Relaxed structures: Fm-3m LaBi(100) on Fm-3m Au(100)

2 cells of LaBi(100) on 5 of Au(100), with [010] along [01-3]; the film is strained by −1.9% and −1.9% in the plane and +0.5% along its normal. The learned potential PET-MAD placed the film on the substrate, for up to three pairs of terminations. DFT then relaxed up to 6 Å on each side of the interface, with the rest of the substrate held and the rest of the film rigid, and the same atoms of each slab alone.

The interface (30 Au, 8 Bi and 8 La atoms), relaxed in r2SCAN+rVV10:
46
Lattice="2.9074 5.8147 0 -5.8147 2.9074 0 0 0 36" pbc="T T F"
Au -1.451 1.448 6.577
Au -4.358 4.355 6.577
Au -1.451 4.355 6.577
Au 1.456 4.355 6.577
Au -1.451 7.262 6.577
Au -2.906 2.9 8.614
Au 0.001 2.9 8.614
Au -2.906 5.807 8.614
Au 0.001 5.807 8.614
Au -2.906 8.715 8.614
Au -1.447 1.457 10.681
Au -4.354 4.364 10.681
Au -1.447 4.364 10.681
Au 1.46 4.364 10.681
Au -1.447 7.271 10.681
Au 0.006 0.011 12.731
Au -2.894 2.91 12.731
Au 0.005 2.91 12.731
Au -2.898 5.822 12.738
Au 0.013 5.825 12.731
Au -4.423 4.345 14.765
Au -1.418 4.293 14.766
Au 1.44 4.444 14.764
Au -1.365 7.301 14.765
Au -1.441 1.462 14.944
Au -2.894 5.825 16.545
Au 0.086 2.876 16.955
Au -2.854 2.988 16.958
Au -0.058 5.861 16.954
Au -2.93 8.658 16.951
La -1.434 1.455 19.45
La -2.889 5.81 19.419
Bi -4.344 2.904 19.469
Bi 0.021 4.364 19.47
Bi -1.428 1.455 22.784
La -4.335 2.909 22.775
La 0.025 4.362 22.772
Bi -2.882 5.817 22.771
La -1.427 1.457 26.111
Bi -4.336 2.908 26.071
Bi 0.025 4.362 26.071
La -2.881 5.818 26.111
La -4.335 2.914 29.29
La 0.025 4.368 29.29
Bi -1.427 1.458 29.422
Bi -2.88 5.819 29.422

The strained slab of Fm-3m LaBi(100) alone (8 Bi and 8 La atoms), relaxed in r2SCAN+rVV10:
16
Lattice="2.9074 5.8147 0 -5.8147 2.9074 0 0 0 23.04" pbc="T T F"
Bi -4.324 2.91 6.478
Bi 0.037 4.364 6.478
La -1.417 1.456 6.64
La -2.87 5.817 6.64
Bi -1.417 1.456 9.89
La -4.324 2.909 9.855
La 0.037 4.363 9.855
Bi -2.871 5.817 9.89
La -1.415 1.456 13.211
Bi -4.324 2.907 13.171
Bi 0.037 4.361 13.171
La -2.868 5.817 13.211
La -4.323 2.913 16.39
La 0.038 4.366 16.39
Bi -1.414 1.456 16.522
Bi -2.868 5.817 16.522
